Relaxed point defects in Ga2TeSe (R3m)

Each is one defect in a periodic cell, named by the atoms that it adds and removes. Nearby atoms may have rearranged, and its site needn't be the most stable one. Unless it was free, the lattice is the bulk crystal's, which may come from another functional.

One Ga vacancy (Ga23Se12Te12, charge -1), loosely relaxed in r2SCAN+rVV10:
47
Lattice="-7.8436 2.2642 -8.2458 -1.9609 -7.9249 -8.2458 -9.8045 1.1321 8.2458" pbc="T T T"
Ga -9.919 -5.587 -15.441
Se -9.797 -3.568 -13.308
Te -9.823 -5.659 -9.599
Te -5.901 -5.65 -9.607
Te -11.771 -2.259 -9.6
Te -7.843 -2.255 -9.57
Ga -11.783 -4.525 -8.267
Ga -7.856 -4.531 -8.268
Ga -15.639 -4.518 -8.156
Ga -3.986 -4.464 -8.243
Ga -9.822 -1.161 -8.24
Ga -5.88 -1.181 -8.169
Ga -11.761 -4.544 -5.826
Ga -7.819 -4.536 -5.831
Ga -3.896 -4.511 -5.816
Ga -13.734 -1.149 -5.825
Ga -9.806 -1.127 -5.818
Ga -15.663 -4.589 -5.735
Ga -5.817 -1.139 -5.741
Se -9.653 1.213 -5.056
Se -5.897 1.127 -4.868
Se -13.658 -5.695 -4.677
Se -9.787 -5.677 -4.747
Se -5.87 -5.669 -4.725
Se -15.675 -2.264 -4.721
Se -11.768 -2.285 -4.723
Se -7.843 -2.293 -4.723
Se -3.854 -2.287 -4.653
Se -13.735 1.118 -4.732
Te -13.74 -1.09 -1.36
Te -9.831 -1.123 -1.363
Te -5.883 -1.141 -1.37
Te -7.857 -4.554 -1.315
Te -11.797 2.253 -1.33
Te -11.797 -4.673 -0.975
Te -1.82 -1.031 -0.98
Te -15.89 2.382 -0.818
Ga -9.787 -3.358 0.006
Ga -5.893 -3.394 -0.024
Ga -11.779 -0.007 0.006
Ga -7.851 -0.008 -0.043
Ga -3.978 0.024 -0.005
Ga -9.809 -3.391 2.431
Ga -7.841 -0.014 2.402
Ga -3.92 -0.014 2.419
Ga -11.745 -0.015 2.454
Se -9.78 -1.133 3.543

One Ga vacancy (Ga23Se12Te12, charge -3), loosely relaxed in r2SCAN+rVV10:
47
Lattice="-7.8436 2.2642 -8.2458 -1.9609 -7.9249 -8.2458 -9.8045 1.1321 8.2458" pbc="T T T"
Ga -9.777 -5.677 -15.542
Se -9.795 -3.308 -12.954
Te -9.79 -5.652 -9.608
Te -11.765 -2.248 -9.567
Te -5.853 -5.669 -9.54
Te -7.84 -2.246 -9.534
Ga -11.762 -4.532 -8.284
Ga -7.826 -4.526 -8.262
Ga -15.722 -4.568 -8.21
Ga -13.741 -1.146 -8.238
Ga -9.813 -1.091 -8.222
Ga -11.75 -4.549 -5.856
Ga -15.725 -4.611 -5.78
Ga -7.799 -4.506 -5.835
Ga -3.826 -4.512 -5.782
Ga -13.77 -1.162 -5.811
Ga -9.856 -1.079 -5.793
Ga -5.817 -1.053 -5.786
Se -9.768 -5.653 -4.769
Se -5.865 -5.666 -4.761
Se -11.801 -2.324 -4.751
Se -7.826 -2.251 -4.763
Se -13.797 1.119 -4.755
Se -13.657 -5.671 -4.748
Se -15.711 -2.291 -4.742
Se -3.898 -2.251 -4.712
Se -9.941 1.05 -4.683
Se -5.77 1.074 -4.664
Te -7.872 -4.543 -1.273
Te -13.736 -1.135 -1.331
Te -9.818 -1.149 -1.333
Te -5.879 -1.15 -1.315
Te -11.781 2.26 -1.323
Te -11.777 -4.614 -1.169
Te -1.879 -1.081 -1.183
Te -15.745 2.291 -1.218
Ga -13.694 -3.386 0.039
Ga -9.852 -3.399 0.042
Ga -15.668 0.038 0.031
Ga -11.779 -0.01 -0.012
Ga -7.856 0.004 -0.039
Ga -3.898 -0.028 0.023
Ga -11.769 0.001 2.428
Ga -7.863 0.008 2.391
Ga -9.885 -3.387 2.468
Ga -3.903 -0.073 2.451
Se -9.792 -1.074 3.509

One Ga vacancy (Ga23Se12Te12, charge -2, atomic moments summing to 0.7 μB), loosely relaxed in r2SCAN+rVV10:
47
Lattice="-7.8436 2.2642 -8.2458 -1.9609 -7.9249 -8.2458 -9.8045 1.1321 8.2458" pbc="T T T"
Ga -9.835 -5.627 -15.434
Se -9.796 -3.438 -13.146
Te -9.807 -5.658 -9.6
Te -5.882 -5.657 -9.577
Te -11.774 -2.259 -9.587
Te -7.838 -2.258 -9.557
Ga -11.773 -4.531 -8.272
Ga -7.842 -4.53 -8.265
Ga -15.671 -4.55 -8.194
Ga -3.946 -4.48 -8.225
Ga -5.859 -1.153 -8.204
Ga -9.819 -1.142 -8.231
Ga -15.686 -4.599 -5.768
Ga -11.76 -4.548 -5.833
Ga -7.805 -4.522 -5.833
Ga -3.865 -4.498 -5.796
Ga -13.752 -1.158 -5.819
Ga -9.841 -1.113 -5.802
Ga -5.816 -1.107 -5.774
Se -9.787 1.138 -4.893
Se -9.776 -5.662 -4.758
Se -5.868 1.117 -4.821
Se -13.661 -5.686 -4.702
Se -5.866 -5.669 -4.744
Se -15.697 -2.278 -4.738
Se -11.791 -2.31 -4.725
Se -7.836 -2.273 -4.746
Se -3.876 -2.26 -4.669
Se -13.774 1.113 -4.736
Te -13.728 -1.115 -1.364
Te -9.827 -1.129 -1.35
Te -5.885 -1.143 -1.356
Te -7.858 -4.549 -1.298
Te -11.777 2.25 -1.335
Te -11.786 -4.64 -1.041
Te -1.832 -1.052 -1.041
Te -15.813 2.322 -1.018
Ga -9.806 -3.369 0.025
Ga -5.894 -3.398 -0.013
Ga -11.783 -0.009 -0.002
Ga -7.852 -0.004 -0.041
Ga -3.948 0 0.006
Ga -11.757 -0.007 2.446
Ga -7.852 -0.001 2.398
Ga -3.927 -0.049 2.435
Ga -9.845 -3.37 2.453
Se -9.784 -1.092 3.536

One Te vacancy (Ga24Se12Te11, charge -2), loosely relaxed in r2SCAN+rVV10:
47
Lattice="-7.8436 2.2642 -8.2458 -1.9609 -7.9249 -8.2458 -9.8045 1.1321 8.2458" pbc="T T T"
Ga -9.809 -5.652 -14.072
Se -9.75 -3.391 -12.977
Te -5.83 -5.731 -9.53
Te -7.928 -2.562 -9.412
Te -11.704 -2.497 -9.42
Ga -8.071 -5.052 -8.223
Ga -11.591 -4.984 -8.184
Ga -3.934 -4.551 -8.198
Ga -15.723 -4.541 -8.225
Ga -9.799 -1.252 -8.151
Ga -5.956 -1.283 -8.201
Ga -15.688 -4.528 -5.797
Ga -11.759 -4.497 -5.766
Ga -7.847 -4.535 -5.803
Ga -3.918 -4.543 -5.769
Ga -5.9 -1.152 -5.769
Ga -13.704 -1.086 -5.824
Ga -9.786 -1.13 -5.723
Se -13.763 1.203 -4.8
Se -13.778 -5.676 -4.67
Se -5.828 -5.686 -4.655
Se -3.917 -2.278 -4.688
Se -15.684 -2.242 -4.746
Se -5.897 1.146 -4.719
Se -9.778 1.157 -4.681
Se -11.783 -2.189 -4.642
Se -7.822 -2.242 -4.634
Se -9.809 -5.573 -4.514
Te -11.74 -4.492 -1.275
Te -7.832 -4.522 -1.29
Te -1.956 -1.269 -1.284
Te -13.75 -1.17 -1.298
Te -9.692 -0.928 -1.252
Te -15.725 2.159 -1.264
Te -11.816 2.266 -1.296
Te -5.973 -1.019 -1.221
Ga -5.843 -3.38 -0.011
Ga -9.75 -3.25 -0.032
Ga -3.904 -0.077 0.003
Ga -11.788 -0.008 -0.016
Ga -0.02 -0.014 -0.012
Ga -7.899 1.044 -0.008
Ga -7.847 0.248 2.333
Ga -9.777 -3.337 2.398
Ga -11.778 0.016 2.426
Ga -3.896 0.021 2.438
Se -9.761 -1.071 3.465

One Te vacancy (Ga24Se12Te11, charge -4), loosely relaxed in r2SCAN+rVV10:
47
Lattice="-7.8436 2.2642 -8.2458 -1.9609 -7.9249 -8.2458 -9.8045 1.1321 8.2458" pbc="T T T"
Ga -9.812 -5.649 -14.062
Se -9.738 -3.41 -12.957
Te -5.98 -5.654 -9.479
Te -11.662 -2.509 -9.482
Te -7.909 -2.416 -9.459
Ga -13.614 -1.188 -8.262
Ga -8.363 -4.861 -8.175
Ga -15.641 -4.606 -8.188
Ga -3.976 -4.621 -8.201
Ga -5.956 -1.28 -8.163
Ga -9.828 -1.215 -8.159
Ga -7.867 2.206 -8.242
Ga -11.312 -4.926 -8.113
Ga -15.668 -4.567 -5.758
Ga -3.924 -4.609 -5.767
Ga -7.81 -4.449 -5.765
Ga -13.643 -1.055 -5.828
Ga -11.83 -4.433 -5.719
Ga -5.936 -1.173 -5.727
Ga -9.805 -1.1 -5.714
Se -13.805 1.241 -4.885
Se -15.637 -2.242 -4.761
Se -3.939 -2.341 -4.693
Se -5.912 1.147 -4.711
Se -9.789 1.19 -4.702
Se -13.885 -5.779 -4.556
Se -5.759 -5.759 -4.603
Se -9.812 -5.546 -4.536
Se -11.76 -2.058 -4.542
Se -7.874 -2.12 -4.534
Te -11.774 -4.577 -1.292
Te -5.912 -1.174 -1.285
Te -1.982 -1.224 -1.266
Te -7.823 -4.588 -1.231
Te -13.744 -1.188 -1.228
Te -9.734 -1.092 -1.222
Te -15.687 2.161 -1.224
Te -11.698 2.25 -1.224
Ga -7.834 0.99 -0.492
Ga -9.806 -3.365 -0.009
Ga -11.734 -0.023 0.028
Ga -3.976 -0.025 -0.018
Ga -7.846 0.436 2.05
Ga -9.764 -3.355 2.412
Ga -3.913 0.026 2.418
Ga -11.793 -0.009 2.458
Se -9.718 -1.063 3.381

One Te vacancy (Ga24Se12Te11, charge -1, atomic moments summing to 0.6 μB), relaxed in r2SCAN+rVV10:
47
Lattice="-7.8436 2.2642 -8.2458 -1.9609 -7.9249 -8.2458 -9.8045 1.1321 8.2458" pbc="T T T"
Ga -9.809 -5.661 -14.079
Se -9.779 -3.401 -12.979
Te -5.907 -5.71 -9.526
Te -7.937 -2.523 -9.446
Te -11.712 -2.442 -9.429
Ga -8.126 -4.959 -8.205
Ga -11.52 -4.882 -8.167
Ga -15.689 -4.527 -8.233
Ga -3.963 -4.534 -8.22
Ga -5.938 -1.266 -8.228
Ga -9.793 -1.184 -8.192
Ga -7.899 -4.577 -5.765
Ga -15.687 -4.524 -5.804
Ga -3.93 -4.534 -5.79
Ga -5.89 -1.167 -5.795
Ga -13.728 -1.108 -5.815
Ga -9.784 -1.123 -5.765
Ga -11.727 -4.545 -5.729
Se -13.746 1.172 -4.768
Se -13.756 -5.669 -4.685
Se -5.863 -5.683 -4.695
Se -15.689 -2.255 -4.722
Se -7.836 -2.275 -4.686
Se -3.926 -2.281 -4.682
Se -11.769 -2.228 -4.697
Se -9.777 1.145 -4.687
Se -5.891 1.127 -4.74
Se -9.813 -5.61 -4.48
Te -11.751 -4.477 -1.28
Te -7.846 -4.512 -1.311
Te -13.732 -1.157 -1.324
Te -1.949 -1.21 -1.327
Te -15.699 2.182 -1.275
Te -11.73 2.273 -1.265
Te -5.982 -0.98 -1.211
Te -9.67 -0.907 -1.217
Ga -5.886 -3.368 0
Ga -9.754 -3.264 -0.006
Ga -3.885 -0.053 0.006
Ga -11.794 -0.006 0.009
Ga -7.85 0.862 0.026
Ga -9.79 -3.363 2.423
Ga -11.78 0 2.447
Ga -3.896 -0.004 2.437
Ga -7.846 0.178 2.406
Se -9.772 -1.099 3.497
Ga -9.809 1.133 8.227

One Te vacancy (Ga24Se12Te11, charge -3, atomic moments summing to 0.6 μB), loosely relaxed in r2SCAN+rVV10:
47
Lattice="-7.8436 2.2642 -8.2458 -1.9609 -7.9249 -8.2458 -9.8045 1.1321 8.2458" pbc="T T T"
Ga -9.811 -5.65 -14.067
Se -9.752 -3.403 -12.968
Te -5.874 -5.709 -9.543
Te -11.684 -2.535 -9.446
Te -7.916 -2.502 -9.436
Ga -13.646 -1.145 -8.268
Ga -7.884 2.225 -8.25
Ga -11.545 -5.002 -8.177
Ga -8.127 -4.986 -8.221
Ga -15.712 -4.557 -8.215
Ga -3.953 -4.582 -8.202
Ga -5.957 -1.283 -8.183
Ga -9.816 -1.253 -8.148
Ga -3.914 -4.563 -5.767
Ga -15.675 -4.538 -5.784
Ga -11.78 -4.479 -5.759
Ga -7.793 -4.479 -5.798
Ga -13.669 -1.082 -5.83
Ga -5.909 -1.161 -5.747
Ga -9.78 -1.113 -5.711
Se -15.664 -2.239 -4.755
Se -13.771 1.219 -4.833
Se -3.92 -2.296 -4.685
Se -5.899 1.148 -4.722
Se -9.782 1.177 -4.679
Se -13.809 -5.711 -4.631
Se -5.791 -5.717 -4.627
Se -11.762 -2.154 -4.605
Se -7.841 -2.183 -4.579
Se -9.794 -5.551 -4.538
Te -11.764 -4.539 -1.293
Te -7.846 -4.531 -1.254
Te -1.98 -1.268 -1.273
Te -13.752 -1.182 -1.274
Te -11.807 2.263 -1.297
Te -5.968 -1.074 -1.229
Te -9.708 -0.974 -1.229
Te -15.727 2.162 -1.249
Ga -7.872 1.034 -0.136
Ga -9.801 -3.277 -0.023
Ga -3.938 -0.054 -0.005
Ga -11.776 -0.003 -0.002
Ga -7.835 0.301 2.253
Ga -9.778 -3.343 2.406
Ga -11.782 0.016 2.434
Ga -3.886 0.035 2.43
Se -9.742 -1.06 3.433

One Se vacancy (Ga24Se11Te12, charge +2), relaxed in r2SCAN+rVV10:
47
Lattice="-7.8436 2.2642 -8.2458 -1.9609 -7.9249 -8.2458 -9.8045 1.1321 8.2458" pbc="T T T"
Ga -9.815 -5.658 -16.426
Ga -9.827 -5.674 -13.998
Se -9.792 -3.425 -12.867
Te -11.762 -2.251 -9.556
Te -9.811 -5.67 -9.482
Te -5.854 -5.659 -9.524
Te -7.827 -2.24 -9.511
Ga -11.8 -4.519 -8.297
Ga -7.827 -4.523 -8.278
Ga -15.715 -4.532 -8.197
Ga -3.888 -4.524 -8.197
Ga -13.719 -1.13 -8.218
Ga -9.81 -1.128 -8.221
Ga -12.201 -4.301 -5.91
Ga -7.395 -4.275 -5.902
Ga -15.76 -4.512 -5.765
Ga -3.828 -4.506 -5.764
Ga -13.747 -1.151 -5.778
Ga -9.799 -1.13 -5.796
Ga -5.816 -1.05 -5.777
Se -13.767 -5.658 -4.652
Se -5.819 -5.649 -4.657
Se -15.691 -2.266 -4.662
Se -7.784 -2.223 -4.664
Se -3.886 -2.241 -4.677
Se -13.728 1.113 -4.658
Se -9.836 1.112 -4.672
Se -11.77 -2.263 -4.646
Se -5.894 1.155 -4.626
Te -11.761 -4.549 -1.287
Te -7.852 -4.53 -1.257
Te -9.834 -1.162 -1.317
Te -13.726 -1.129 -1.265
Te -5.87 -1.136 -1.306
Te -1.952 -1.13 -1.281
Te -15.709 2.299 -1.299
Te -11.801 2.26 -1.303
Ga -7.862 -0.042 -0.056
Ga -9.827 -3.411 0.049
Ga -11.757 0.006 0.018
Ga -3.918 -0.002 0.017
Ga -15.666 0.05 0.038
Ga -7.869 -0.506 2.33
Ga -11.758 0.001 2.447
Ga -3.917 0.002 2.443
Ga -9.835 -3.463 2.481
Se -9.819 -1.174 3.601

One Se vacancy (Ga24Se11Te12, charge -2), loosely relaxed in r2SCAN+rVV10:
47
Lattice="-7.8436 2.2642 -8.2458 -1.9609 -7.9249 -8.2458 -9.8045 1.1321 8.2458" pbc="T T T"
Ga -9.8 -5.736 -14.081
Se -9.796 -3.467 -12.993
Te -5.879 -5.723 -9.556
Te -9.823 -5.573 -9.581
Te -7.846 -2.286 -9.594
Te -11.81 -2.2 -9.6
Ga -15.707 -4.514 -8.263
Ga -3.938 -4.541 -8.26
Ga -9.807 -1.172 -8.254
Ga -11.837 -4.462 -8.24
Ga -7.811 -4.529 -8.186
Ga -13.724 -1.133 -8.142
Ga -5.925 -1.212 -5.868
Ga -11.811 -4.768 -5.805
Ga -3.894 -4.598 -5.832
Ga -15.733 -4.538 -5.832
Ga -9.774 -1.294 -5.819
Ga -9.857 -6.298 -5.736
Ga -7.815 -4.853 -5.731
Ga -13.637 -1.168 -5.718
Ga -11.708 2.098 -5.719
Se -7.816 -2.419 -4.769
Se -5.9 1.068 -4.76
Se -5.733 -5.779 -4.705
Se -13.852 -5.703 -4.737
Se -11.691 -2.455 -4.717
Se -15.681 -2.294 -4.712
Se -4.005 -2.334 -4.742
Se -13.6 1.023 -4.7
Se -9.698 0.979 -4.72
Te -15.685 2.276 -1.381
Te -11.731 -4.515 -1.3
Te -7.845 -4.486 -1.287
Te -1.974 -1.158 -1.32
Te -13.716 -1.147 -1.339
Te -11.803 2.257 -1.342
Te -9.711 -1.038 -1.075
Te -5.986 -1.038 -1.032
Ga -15.703 0 -0.06
Ga -9.793 -3.376 0.091
Ga -11.816 0.023 0.058
Ga -3.865 -0.017 0.107
Ga -7.857 0.269 0.395
Ga -9.805 -3.331 2.513
Ga -11.809 -0.082 2.488
Se -9.897 -1.134 3.55
Ga -9.804 1.115 8.224

One Se vacancy (Ga24Se11Te12, charge -4), loosely relaxed in r2SCAN+rVV10:
47
Lattice="-7.8436 2.2642 -8.2458 -1.9609 -7.9249 -8.2458 -9.8045 1.1321 8.2458" pbc="T T T"
Ga -9.737 -5.643 -14.077
Se -9.663 -3.394 -13.011
Te -9.838 -5.678 -9.559
Te -11.744 -2.257 -9.635
Te -6.067 -5.598 -9.234
Te -7.882 -2.447 -9.236
Ga -15.673 -4.541 -8.341
Ga -11.792 -4.518 -8.163
Ga -3.935 -4.532 -8.193
Ga -9.859 -1.103 -8.208
Ga -5.894 -1.117 -8.227
Ga -8.22 -4.737 -7.505
Ga -15.599 -4.504 -5.903
Ga -13.609 -1.058 -5.888
Ga -3.881 -4.573 -5.772
Ga -9.757 -1.08 -5.777
Ga -5.906 -1.058 -5.804
Ga -11.345 -4.651 -5.694
Se -13.689 -5.651 -4.819
Se -5.766 -5.689 -4.759
Ga -8.915 -5.104 -4.849
Se -15.594 -2.227 -4.843
Se -11.75 -2.191 -4.769
Se -7.808 -2.158 -4.792
Se -3.897 -2.236 -4.784
Se -13.648 1.12 -4.757
Se -5.788 1.226 -4.759
Se -9.698 1.183 -4.714
Te -11.805 -4.543 -1.352
Te -7.824 -4.528 -1.413
Te -9.8 -1.128 -1.384
Te -5.855 -1.109 -1.368
Te -1.959 -1.124 -1.358
Te -15.712 2.257 -1.404
Te -11.761 2.252 -1.4
Te -13.749 -1.149 -1.319
Ga -9.798 -3.385 -0.089
Ga -5.852 -3.377 -0.071
Ga -11.751 0 -0.045
Ga -7.84 -0.011 0.117
Ga -3.917 -0.046 0.058
Ga -9.737 -3.355 2.347
Ga -11.726 0.008 2.395
Ga -3.849 0.023 2.489
Ga -7.783 0.465 2.603
Se -9.784 -1.15 3.457
Ga -9.802 1.117 8.22

One Se vacancy (Ga24Se11Te12, charge -3, atomic moments summing to 0.5 μB), relaxed in r2SCAN+rVV10:
47
Lattice="-7.8436 2.2642 -8.2458 -1.9609 -7.9249 -8.2458 -9.8045 1.1321 8.2458" pbc="T T T"
Ga -9.802 -5.737 -14.107
Se -9.814 -3.49 -13.014
Te -5.878 -5.719 -9.581
Te -9.812 -5.577 -9.553
Te -7.847 -2.282 -9.628
Te -11.803 -2.194 -9.629
Ga -15.704 -4.517 -8.295
Ga -9.803 -1.175 -8.273
Ga -11.828 -4.46 -8.236
Ga -7.802 -4.511 -8.163
Ga -13.712 -1.125 -8.162
Ga -15.711 -4.548 -5.86
Ga -5.929 -1.208 -5.884
Ga -11.707 -4.792 -5.801
Ga -3.922 -4.607 -5.848
Ga -9.777 -1.27 -5.831
Ga -7.944 -4.818 -5.705
Ga -13.604 -1.183 -5.738
Ga -9.869 -6.401 -5.287
Se -13.844 -5.713 -4.766
Se -7.815 -2.359 -4.773
Se -4.021 -2.338 -4.753
Se -5.892 1.076 -4.795
Se -5.764 -5.76 -4.729
Se -11.678 -2.439 -4.725
Se -15.667 -2.305 -4.741
Se -13.551 0.989 -4.689
Se -9.694 1 -4.74
Te -13.717 -1.15 -1.358
Te -11.797 2.25 -1.364
Te -15.686 2.268 -1.411
Te -11.725 -4.524 -1.329
Te -7.835 -4.481 -1.316
Te -1.981 -1.157 -1.341
Te -9.663 -1.008 -1.031
Te -6.033 -1.004 -0.973
Ga -15.708 -0.004 -0.074
Ga -13.74 -3.416 -0.035
Ga -11.812 0.014 0.037
Ga -9.789 -3.378 0.062
Ga -3.871 -0.009 0.089
Ga -7.866 0.368 0.608
Ga -9.827 -3.379 2.483
Ga -11.827 -0.09 2.463
Ga -3.863 -0.142 2.511
Se -9.931 -1.192 3.496
Ga -9.803 1.109 8.197

One interstitial Ga atom (Ga25Se12Te12, charge +3), loosely relaxed in r2SCAN+rVV10:
49
Lattice="-7.8436 2.2642 -8.2458 -1.9609 -7.9249 -8.2458 -9.8045 1.1321 8.2458" pbc="T T T"
Ga -9.814 -5.67 -13.986
Se -9.804 -3.41 -12.924
Te -5.917 -5.693 -9.6
Te -7.881 -2.271 -9.59
Te -9.801 -5.65 -9.533
Te -11.774 -2.218 -9.433
Ga -3.938 -4.601 -8.287
Ga -5.937 -1.108 -8.292
Ga -11.802 -4.675 -8.193
Ga -15.69 -4.542 -8.227
Ga -7.82 -4.516 -8.216
Ga -19.426 -4.427 -8.203
Ga -13.814 -1.196 -8.106
Ga -9.736 -1.207 -8.09
Ga -3.941 -4.765 -5.871
Ga -6.08 -1.025 -5.872
Ga -15.691 -4.531 -5.791
Ga -7.809 -4.51 -5.779
Ga -11.767 -4.47 -5.737
Ga -13.76 -1.159 -5.685
Ga -9.802 -1.152 -5.666
Se -3.91 -2.259 -5.105
Se -13.706 -5.657 -4.68
Se -9.793 -5.65 -4.739
Se -15.724 -2.291 -4.657
Se -9.791 1.138 -4.657
Se -5.89 1.133 -4.67
Se -5.879 -5.635 -4.602
Se -11.775 -2.265 -4.622
Se -7.818 -2.272 -4.621
Se -13.727 1.114 -4.632
Ga -3.885 -2.225 -2.686
Te -11.739 -4.514 -1.351
Te -9.787 -1.152 -1.355
Te -15.669 2.273 -1.37
Te -11.782 2.275 -1.355
Te -7.852 -4.537 -1.298
Te -13.746 -1.15 -1.245
Te -5.848 -1.159 -1.138
Te -1.974 -1.135 -1.075
Ga -11.736 0.007 -0.052
Ga -9.805 -3.385 0.024
Ga -7.982 0.054 0.057
Ga -3.94 0.112 0.171
Ga -11.555 0.112 2.359
Ga -9.804 -3.393 2.459
Ga -7.795 -0.02 2.51
Ga -3.934 0.026 2.592
Se -9.778 -1.126 3.572

One interstitial Ga atom (Ga25Se12Te12, charge -1), loosely relaxed in r2SCAN+rVV10:
49
Lattice="-7.8436 2.2642 -8.2458 -1.9609 -7.9249 -8.2458 -9.8045 1.1321 8.2458" pbc="T T T"
Ga -9.76 -5.665 -14.018
Se -9.726 -3.415 -12.946
Te -11.737 -2.229 -9.554
Te -9.734 -5.619 -9.522
Te -5.892 -5.644 -9.498
Te -7.802 -2.289 -9.475
Ga -11.843 -4.582 -8.338
Ga -19.583 -4.526 -8.214
Ga -15.68 -4.537 -8.246
Ga -13.685 -1.112 -8.225
Ga -9.777 -1.068 -8.207
Ga -9.251 -3.798 -7.508
Ga -6.317 -3.811 -7.48
Ga -11.686 -4.502 -5.897
Ga -15.668 -4.543 -5.811
Ga -3.907 -4.532 -5.847
Ga -9.743 -1.191 -5.78
Ga -5.839 -1.196 -5.77
Ga -13.694 -1.142 -5.803
Ga -7.804 -4.569 -5.579
Se -13.704 -5.65 -4.749
Se -15.641 -2.276 -4.718
Se -11.744 -2.283 -4.726
Se -3.847 -2.287 -4.713
Se -13.692 1.109 -4.714
Se -9.736 1.122 -4.659
Se -5.832 1.149 -4.692
Se -5.735 -5.751 -4.61
Se -9.876 -5.732 -4.643
Se -7.795 -2.192 -4.568
Te -11.627 -4.571 -1.383
Te -11.83 2.206 -1.387
Te -7.773 -4.529 -1.315
Te -13.668 -1.165 -1.305
Te -9.752 -1.116 -1.282
Te -5.835 -1.104 -1.266
Te -1.946 -1.075 -1.318
Te -15.685 2.255 -1.311
Ga -13.584 -3.49 -0.049
Ga -9.739 -3.402 0.005
Ga -11.732 -0.004 0.018
Ga -7.8 0.061 0.031
Ga -15.607 0.018 0.054
Ga -3.884 0.045 0.062
Ga -9.769 -3.439 2.435
Ga -11.725 0.018 2.445
Ga -7.828 -0.025 2.453
Ga -3.837 -0.038 2.487
Se -9.778 -1.177 3.525

One interstitial Ga atom (Ga25Se12Te12, charge -3), loosely relaxed in r2SCAN+rVV10:
49
Lattice="-7.8436 2.2642 -8.2458 -1.9609 -7.9249 -8.2458 -9.8045 1.1321 8.2458" pbc="T T T"
Ga -9.641 -5.456 -14.007
Se -9.987 -3.181 -12.969
Te -9.845 -5.659 -9.693
Te -7.863 -2.305 -9.698
Te -5.918 -5.714 -9.641
Te -11.965 -2.255 -9.493
Ga -9.858 -1.176 -8.363
Ga -7.877 -4.557 -8.349
Ga -15.729 -4.539 -8.273
Ga -11.783 -4.546 -8.295
Ga -5.951 -1.128 -8.301
Ga -7.839 2.095 -8.17
Ga -13.897 -1.104 -7.694
Ga -11.558 -0.589 -6.493
Ga -8.438 -0.341 -6.505
Ga -11.754 -4.503 -5.879
Ga -7.863 -4.473 -5.912
Ga -4.004 -4.407 -5.913
Ga -5.753 -1.259 -5.876
Ga -15.777 -4.621 -5.843
Ga -14.106 -1.253 -4.852
Se -13.702 -5.692 -4.809
Se -9.811 -5.6 -4.795
Se -5.894 -5.51 -4.793
Se -7.739 -2.286 -4.844
Se -5.884 0.941 -4.775
Se -9.719 1.254 -4.823
Se -11.608 -2.397 -4.745
Se -3.784 -2.266 -4.728
Se -13.658 1.529 -4.68
Se -16.47 -2.735 -4.488
Te -13.751 -1.153 -1.445
Te -9.818 -1.17 -1.354
Te -1.976 -1.122 -1.414
Te -15.698 2.264 -1.4
Te -11.811 -4.6 -1.299
Te -7.863 -4.527 -1.276
Te -11.793 2.238 -1.349
Te -5.935 -1.215 -1.215
Ga -13.789 -3.401 -0.088
Ga -11.798 -0.047 -0.06
Ga -9.86 -3.445 -0.006
Ga -3.926 -0.062 -0.012
Ga -7.881 0.04 -0.042
Ga -9.902 -3.426 2.424
Ga -11.688 -0.009 2.373
Ga -7.757 0.107 2.38
Ga -3.856 0.139 2.39
Se -9.715 -1.105 3.441

One interstitial Ga atom (Ga25Se12Te12, charge +2, atomic moments summing to 0.7 μB), loosely relaxed in r2SCAN+rVV10:
49
Lattice="-7.8436 2.2642 -8.2458 -1.9609 -7.9249 -8.2458 -9.8045 1.1321 8.2458" pbc="T T T"
Ga -9.784 -5.655 -13.968
Se -9.812 -3.391 -12.911
Te -5.913 -5.685 -9.6
Te -7.878 -2.285 -9.588
Te -9.809 -5.656 -9.516
Te -11.777 -2.271 -9.422
Ga -3.931 -4.604 -8.299
Ga -5.943 -1.103 -8.3
Ga -11.788 -4.663 -8.15
Ga -15.674 -4.548 -8.22
Ga -7.825 -4.525 -8.214
Ga -19.434 -4.432 -8.161
Ga -13.792 -1.169 -8.12
Ga -9.749 -1.189 -8.123
Ga -3.942 -4.76 -5.889
Ga -6.071 -1.04 -5.886
Ga -15.694 -4.538 -5.786
Ga -7.817 -4.515 -5.778
Ga -11.758 -4.512 -5.71
Ga -13.747 -1.144 -5.701
Ga -9.811 -1.15 -5.701
Se -3.915 -2.273 -5.191
Se -13.725 -5.671 -4.665
Se -9.772 -5.638 -4.669
Se -15.713 -2.286 -4.668
Se -9.786 1.138 -4.673
Se -5.879 1.111 -4.657
Se -5.88 -5.652 -4.63
Se -11.773 -2.272 -4.631
Se -7.829 -2.269 -4.639
Se -13.736 1.127 -4.637
Ga -3.892 -2.225 -2.711
Te -15.667 2.288 -1.352
Te -11.728 -4.526 -1.342
Te -7.851 -4.534 -1.274
Te -9.781 -1.136 -1.349
Te -11.761 2.276 -1.342
Te -13.749 -1.149 -1.249
Te -5.906 -1.129 -1.151
Te -1.918 -1.106 -1.087
Ga -11.734 0.009 -0.056
Ga -9.81 -3.369 0.028
Ga -7.982 0.062 0.107
Ga -3.94 0.083 0.128
Ga -11.566 0.105 2.353
Ga -9.808 -3.391 2.464
Ga -7.837 0.007 2.543
Ga -3.937 0.009 2.55
Se -9.806 -1.136 3.598
